Relaxed structures from a DFT study of Mo(CO)6 adsorbed on Si-terminated tetragonal MoSi2(112)

They can include metastable forms and reference structures, such as a clean host or a free molecule. Learned potentials proposed many of the starting structures, and made any amorphous part.

A slab (C6Mo33O6Si80), relaxed in rev-vdW-DF2 with the first 64 atoms held:
125
Lattice="12.8556 0 0 -0.0108 12.8556 0 0 0 27.5" pbc="T T F"
Si 0.033 0.033 6
Si 6.461 0.033 6
Si 3.244 3.247 6
Si 9.672 3.247 6
Si 0.028 6.461 6
Si 6.456 6.461 6
Si 3.239 9.675 6
Si 9.667 9.675 6
Si 4.03 0.817 6.673
Si 10.458 0.817 6.673
Si 0.814 4.031 6.673
Si 7.242 4.031 6.673
Si 4.025 7.245 6.673
Si 10.453 7.245 6.673
Si 0.808 10.459 6.673
Si 7.236 10.459 6.673
Mo 1.63 1.631 7.321
Mo 8.058 1.631 7.321
Mo 4.841 4.845 7.321
Mo 11.269 4.845 7.321
Mo 1.624 8.059 7.321
Mo 8.052 8.059 7.321
Mo 4.836 11.273 7.321
Mo 11.263 11.273 7.321
Si 5.657 2.445 7.968
Si 12.085 2.445 7.968
Si 2.44 5.659 7.968
Si 8.868 5.659 7.968
Si 5.652 8.873 7.968
Si 12.079 8.873 7.968
Si 2.435 12.087 7.968
Si 8.863 12.087 7.968
Si 0.015 0.015 8.641
Si 6.443 0.015 8.641
Si 3.226 3.229 8.641
Si 9.654 3.229 8.641
Si 0.01 6.443 8.641
Si 6.438 6.443 8.641
Si 3.221 9.657 8.641
Si 9.649 9.657 8.641
Mo 4.042 0.829 9.289
Mo 10.47 0.829 9.289
Mo 0.826 4.043 9.289
Mo 7.253 4.043 9.289
Mo 4.037 7.257 9.289
Mo 10.465 7.257 9.289
Mo 0.82 10.471 9.289
Mo 7.248 10.471 9.289
Si 1.642 1.643 9.937
Si 8.069 1.643 9.937
Si 4.853 4.857 9.937
Si 11.281 4.857 9.937
Si 1.636 8.071 9.937
Si 8.064 8.071 9.937
Si 4.847 11.285 9.937
Si 11.275 11.285 9.937
Si 5.639 2.427 10.609
Si 12.066 2.427 10.609
Si 2.422 5.641 10.609
Si 8.85 5.641 10.609
Si 5.633 8.855 10.609
Si 12.061 8.855 10.609
Si 2.417 12.069 10.609
Si 8.845 12.069 10.609
Mo 0.024 0.023 11.262
Mo 6.442 0.033 11.262
Mo 3.239 3.238 11.265
Mo 9.67 3.243 11.25
Mo 0.019 6.451 11.28
Mo 6.45 6.452 11.258
Mo 9.654 9.636 11.344
Mo 3.224 9.663 11.267
Si 10.46 0.822 11.847
Si 7.233 4.033 11.848
Si 0.794 10.473 11.844
Si 4.031 0.822 11.851
Si 0.831 4.025 11.857
Si 10.453 7.239 11.915
Si 4.024 7.255 11.858
Si 7.236 10.459 11.858
Si 11.276 4.788 12.584
Si 8.022 8.005 12.628
Si 1.632 1.625 12.71
Si 8.067 1.663 12.711
Si 4.866 4.844 12.705
Si 1.639 8.049 12.718
Si 4.824 11.296 12.688
Si 11.328 11.32 12.777
Mo 5.609 2.416 13.177
Mo 12.046 2.417 13.173
Mo 2.406 5.611 13.171
Mo 8.852 5.597 13.157
Mo 5.628 8.836 13.168
Mo 2.4 12.056 13.168
Mo 8.793 12.097 13.154
Mo 12.039 8.835 13.3
Si 0.049 0.013 13.888
Si 6.417 0.093 13.865
Si 3.247 3.227 13.864
Si 9.692 3.233 13.85
Si 0.103 6.429 13.868
Si 6.537 6.436 13.865
Si 3.316 9.63 13.854
Si 9.664 9.931 13.855
Si 10.434 0.754 14.338
Si 7.317 3.851 14.337
Si 4.199 6.955 14.341
Si 1.043 10.216 14.347
Si 6.932 10.644 14.323
Si 3.912 0.81 14.352
Si 0.875 3.861 14.351
Si 10.672 6.655 14.505
C 10.832 8.441 15.084
O 9.59 9.075 15.316
Mo 12.584 9.211 16.583
C 0.972 7.563 16.662
C 1.362 10.455 16.68
C 11.392 10.873 16.814
O 1.682 6.703 16.947
O 2.237 11.107 17.086
O 10.758 11.789 17.1
C 11.098 8.02 17.358
O 10.313 7.398 17.926
C 0.115 9.382 18.534
O 0.337 9.489 19.659

A slab (C6Mo33O6Si80), relaxed in rev-vdW-DF2 with the first 64 atoms held:
125
Lattice="12.8556 0 0 -0.0108 12.8556 0 0 0 27.5" pbc="T T F"
Si 0.033 0.033 6
Si 6.461 0.033 6
Si 3.244 3.247 6
Si 9.672 3.247 6
Si 0.028 6.461 6
Si 6.456 6.461 6
Si 3.239 9.675 6
Si 9.667 9.675 6
Si 4.03 0.817 6.673
Si 10.458 0.817 6.673
Si 0.814 4.031 6.673
Si 7.242 4.031 6.673
Si 4.025 7.245 6.673
Si 10.453 7.245 6.673
Si 0.808 10.459 6.673
Si 7.236 10.459 6.673
Mo 1.63 1.631 7.321
Mo 8.058 1.631 7.321
Mo 4.841 4.845 7.321
Mo 11.269 4.845 7.321
Mo 1.624 8.059 7.321
Mo 8.052 8.059 7.321
Mo 4.836 11.273 7.321
Mo 11.263 11.273 7.321
Si 5.657 2.445 7.968
Si 12.085 2.445 7.968
Si 2.44 5.659 7.968
Si 8.868 5.659 7.968
Si 5.652 8.873 7.968
Si 12.079 8.873 7.968
Si 2.435 12.087 7.968
Si 8.863 12.087 7.968
Si 0.015 0.015 8.641
Si 6.443 0.015 8.641
Si 3.226 3.229 8.641
Si 9.654 3.229 8.641
Si 0.01 6.443 8.641
Si 6.438 6.443 8.641
Si 3.221 9.657 8.641
Si 9.649 9.657 8.641
Mo 4.042 0.829 9.289
Mo 10.47 0.829 9.289
Mo 0.826 4.043 9.289
Mo 7.253 4.043 9.289
Mo 4.037 7.257 9.289
Mo 10.465 7.257 9.289
Mo 0.82 10.471 9.289
Mo 7.248 10.471 9.289
Si 1.642 1.643 9.937
Si 8.069 1.643 9.937
Si 4.853 4.857 9.937
Si 11.281 4.857 9.937
Si 1.636 8.071 9.937
Si 8.064 8.071 9.937
Si 4.847 11.285 9.937
Si 11.275 11.285 9.937
Si 5.639 2.427 10.609
Si 12.066 2.427 10.609
Si 2.422 5.641 10.609
Si 8.85 5.641 10.609
Si 5.633 8.855 10.609
Si 12.061 8.855 10.609
Si 2.417 12.069 10.609
Si 8.845 12.069 10.609
Mo 9.662 3.232 11.248
Mo 0.029 0.025 11.254
Mo 6.449 0.02 11.258
Mo 3.233 3.234 11.275
Mo 0.024 6.453 11.269
Mo 6.445 6.451 11.259
Mo 3.232 9.667 11.254
Mo 9.657 9.662 11.257
Si 4.028 0.809 11.841
Si 10.449 0.803 11.842
Si 7.236 4.029 11.848
Si 4.03 7.242 11.847
Si 0.79 10.472 11.843
Si 7.222 10.458 11.841
Si 0.812 4.043 11.855
Si 10.459 7.247 11.893
Si 11.246 4.81 12.602
Si 1.673 8.082 12.588
Si 8.063 1.623 12.734
Si 4.852 4.831 12.732
Si 1.635 1.631 12.757
Si 8.086 8.043 12.756
Si 4.843 11.268 12.769
Si 11.27 11.275 12.751
Mo 12.049 2.4 13.142
Mo 5.626 2.412 13.169
Mo 2.391 5.618 13.181
Mo 8.846 5.603 13.165
Mo 5.61 8.825 13.173
Mo 12.042 8.825 13.182
Mo 2.391 12.054 13.169
Mo 8.823 12.052 13.166
Si 9.709 3.22 13.846
Si 0.036 0.004 13.853
Si 3.225 3.233 13.887
Si 6.51 6.428 13.857
Si 3.264 9.636 13.864
Si 9.716 9.632 13.863
Si 6.454 12.851 13.865
Si 0.338 6.792 14.119
Si 4.017 0.746 14.303
Si 10.457 0.734 14.312
Si 7.313 3.869 14.314
Si 4.125 7.012 14.32
Si 7.355 10.227 14.294
Si 0.874 10.289 14.304
Si 0.671 3.991 14.393
Si 10.685 6.803 14.518
C 12.254 5.974 15.486
O 12.612 4.651 15.714
O 7.907 7.549 16.709
C 9.035 7.302 16.801
C 11.462 8.852 17.061
O 11.667 9.988 17.069
Mo 10.983 6.87 17.228
C 10.37 4.91 17.445
O 9.97 3.84 17.582
C 0.04 6.499 17.952
O 1.1 6.317 18.353
C 10.418 7.27 19.124
O 10.111 7.485 20.215

A slab (C6Mo33O6Si80), relaxed in rev-vdW-DF2 with the first 64 atoms held:
125
Lattice="12.8556 0 0 -0.0108 12.8556 0 0 0 27.5" pbc="T T F"
Si 0.033 0.033 6
Si 6.461 0.033 6
Si 3.244 3.247 6
Si 9.672 3.247 6
Si 0.028 6.461 6
Si 6.456 6.461 6
Si 3.239 9.675 6
Si 9.667 9.675 6
Si 4.03 0.817 6.673
Si 10.458 0.817 6.673
Si 0.814 4.031 6.673
Si 7.242 4.031 6.673
Si 4.025 7.245 6.673
Si 10.453 7.245 6.673
Si 0.808 10.459 6.673
Si 7.236 10.459 6.673
Mo 1.63 1.631 7.321
Mo 8.058 1.631 7.321
Mo 4.841 4.845 7.321
Mo 11.269 4.845 7.321
Mo 1.624 8.059 7.321
Mo 8.052 8.059 7.321
Mo 4.836 11.273 7.321
Mo 11.263 11.273 7.321
Si 5.657 2.445 7.968
Si 12.085 2.445 7.968
Si 2.44 5.659 7.968
Si 8.868 5.659 7.968
Si 5.652 8.873 7.968
Si 12.079 8.873 7.968
Si 2.435 12.087 7.968
Si 8.863 12.087 7.968
Si 0.015 0.015 8.641
Si 6.443 0.015 8.641
Si 3.226 3.229 8.641
Si 9.654 3.229 8.641
Si 0.01 6.443 8.641
Si 6.438 6.443 8.641
Si 3.221 9.657 8.641
Si 9.649 9.657 8.641
Mo 4.042 0.829 9.289
Mo 10.47 0.829 9.289
Mo 0.826 4.043 9.289
Mo 7.253 4.043 9.289
Mo 4.037 7.257 9.289
Mo 10.465 7.257 9.289
Mo 0.82 10.471 9.289
Mo 7.248 10.471 9.289
Si 1.642 1.643 9.937
Si 8.069 1.643 9.937
Si 4.853 4.857 9.937
Si 11.281 4.857 9.937
Si 1.636 8.071 9.937
Si 8.064 8.071 9.937
Si 4.847 11.285 9.937
Si 11.275 11.285 9.937
Si 5.639 2.427 10.609
Si 12.066 2.427 10.609
Si 2.422 5.641 10.609
Si 8.85 5.641 10.609
Si 5.633 8.855 10.609
Si 12.061 8.855 10.609
Si 2.417 12.069 10.609
Si 8.845 12.069 10.609
Mo 0.027 0.023 11.243
Mo 3.229 9.666 11.25
Mo 6.452 0.023 11.268
Mo 3.237 3.233 11.26
Mo 9.668 3.241 11.263
Mo 0.016 6.456 11.286
Mo 6.443 6.456 11.251
Mo 9.647 9.661 11.283
Si 4.026 0.819 11.847
Si 10.469 0.802 11.845
Si 7.24 4.024 11.839
Si 7.227 10.467 11.845
Si 0.79 4.036 11.85
Si 10.464 7.219 11.885
Si 4.011 7.251 11.85
Si 0.821 10.463 11.928
Si 7.995 8.068 12.616
Si 1.64 1.621 12.703
Si 8.072 1.645 12.727
Si 4.862 4.855 12.723
Si 1.626 8.059 12.724
Si 4.825 11.271 12.727
Si 11.255 4.857 12.777
Si 11.291 11.253 12.768
Mo 5.626 2.401 13.177
Mo 12.049 2.395 13.166
Mo 2.431 5.603 13.159
Mo 8.805 5.638 13.17
Mo 5.6 8.832 13.18
Mo 12.021 8.809 13.218
Mo 8.82 12.047 13.179
Mo 2.4 12.067 13.154
Si 0.018 0.008 13.822
Si 3.144 9.674 13.837
Si 6.456 0.031 13.865
Si 3.298 3.218 13.854
Si 9.658 3.263 13.861
Si 0.139 6.272 13.9
Si 6.441 6.458 13.853
Si 9.648 9.736 13.892
Si 4.036 0.67 14.334
Si 10.35 0.837 14.326
Si 0.967 3.739 14.329
Si 7.172 4.011 14.316
Si 4.013 7.148 14.342
Si 7.11 10.468 14.323
Si 9.914 7.459 14.488
Si 0.704 10.558 14.661
C 11.973 7.566 14.827
O 11.085 7.297 15.804
O 10.429 10.237 17.027
O 0.51 0.906 17.127
O 1.293 7.421 17.098
C 11.576 10.343 17.137
C 2.771 10.864 17.148
O 3.91 11.048 17.058
C 1.073 8.553 17.167
Mo 0.754 10.575 17.243
C 0.561 12.607 17.19
C 0.762 10.572 19.26
O 0.766 10.567 20.416

A slab (C6Mo33O6Si80), relaxed in rev-vdW-DF2 with the first 64 atoms held:
125
Lattice="12.8556 0 0 -0.0108 12.8556 0 0 0 27.5" pbc="T T F"
Si 0.033 0.033 6
Si 6.461 0.033 6
Si 3.244 3.247 6
Si 9.672 3.247 6
Si 0.028 6.461 6
Si 6.456 6.461 6
Si 3.239 9.675 6
Si 9.667 9.675 6
Si 4.03 0.817 6.673
Si 10.458 0.817 6.673
Si 0.814 4.031 6.673
Si 7.242 4.031 6.673
Si 4.025 7.245 6.673
Si 10.453 7.245 6.673
Si 0.808 10.459 6.673
Si 7.236 10.459 6.673
Mo 1.63 1.631 7.321
Mo 8.058 1.631 7.321
Mo 4.841 4.845 7.321
Mo 11.269 4.845 7.321
Mo 1.624 8.059 7.321
Mo 8.052 8.059 7.321
Mo 4.836 11.273 7.321
Mo 11.263 11.273 7.321
Si 5.657 2.445 7.968
Si 12.085 2.445 7.968
Si 2.44 5.659 7.968
Si 8.868 5.659 7.968
Si 5.652 8.873 7.968
Si 12.079 8.873 7.968
Si 2.435 12.087 7.968
Si 8.863 12.087 7.968
Si 0.015 0.015 8.641
Si 6.443 0.015 8.641
Si 3.226 3.229 8.641
Si 9.654 3.229 8.641
Si 0.01 6.443 8.641
Si 6.438 6.443 8.641
Si 3.221 9.657 8.641
Si 9.649 9.657 8.641
Mo 4.042 0.829 9.289
Mo 10.47 0.829 9.289
Mo 0.826 4.043 9.289
Mo 7.253 4.043 9.289
Mo 4.037 7.257 9.289
Mo 10.465 7.257 9.289
Mo 0.82 10.471 9.289
Mo 7.248 10.471 9.289
Si 1.642 1.643 9.937
Si 8.069 1.643 9.937
Si 4.853 4.857 9.937
Si 11.281 4.857 9.937
Si 1.636 8.071 9.937
Si 8.064 8.071 9.937
Si 4.847 11.285 9.937
Si 11.275 11.285 9.937
Si 5.639 2.427 10.609
Si 12.066 2.427 10.609
Si 2.422 5.641 10.609
Si 8.85 5.641 10.609
Si 5.633 8.855 10.609
Si 12.061 8.855 10.609
Si 2.417 12.069 10.609
Si 8.845 12.069 10.609
Mo 0.024 0.023 11.258
Mo 6.452 0.022 11.257
Mo 3.235 3.237 11.256
Mo 9.663 3.237 11.258
Mo 0.019 6.451 11.258
Mo 6.446 6.451 11.257
Mo 3.23 9.665 11.255
Mo 9.658 9.664 11.257
Si 4.021 0.819 11.85
Si 10.451 0.816 11.85
Si 0.806 4.031 11.846
Si 7.234 4.03 11.849
Si 4.019 7.244 11.849
Si 10.445 7.245 11.849
Si 0.801 10.459 11.851
Si 7.23 10.458 11.852
Si 1.643 1.622 12.739
Si 8.069 1.625 12.736
Si 4.852 4.839 12.735
Si 11.28 4.837 12.734
Si 1.634 8.052 12.73
Si 8.063 8.05 12.734
Si 4.846 11.261 12.729
Si 11.276 11.266 12.735
Mo 5.614 2.402 13.169
Mo 12.042 2.402 13.171
Mo 2.398 5.618 13.171
Mo 8.826 5.616 13.172
Mo 5.61 8.831 13.17
Mo 12.038 8.831 13.172
Mo 2.393 12.043 13.169
Mo 8.822 12.044 13.171
Si 3.256 9.63 13.849
Si 3.267 3.202 13.852
Si 9.69 3.204 13.857
Si 0.049 6.419 13.855
Si 6.471 6.418 13.855
Si 9.688 9.631 13.854
Si 0.041 12.846 13.857
Si 6.477 12.844 13.85
Si 4.125 0.6 14.326
Si 10.529 0.628 14.33
Si 0.894 3.831 14.319
Si 7.31 3.84 14.326
Si 10.533 7.045 14.326
Si 4.089 7.066 14.33
Si 0.885 10.267 14.333
Si 7.316 10.259 14.335
O 7.045 1.254 17.043
O 4.056 10.476 16.952
O 2.31 2.029 17.172
C 4.211 11.45 17.543
C 6.107 0.903 17.608
C 3.12 1.384 17.673
Mo 4.496 0.261 18.727
C 5.787 12.024 19.882
C 2.939 12.467 19.916
C 4.769 1.87 19.978
O 6.505 11.415 20.542
O 2.08 12.103 20.588
O 4.92 2.764 20.685
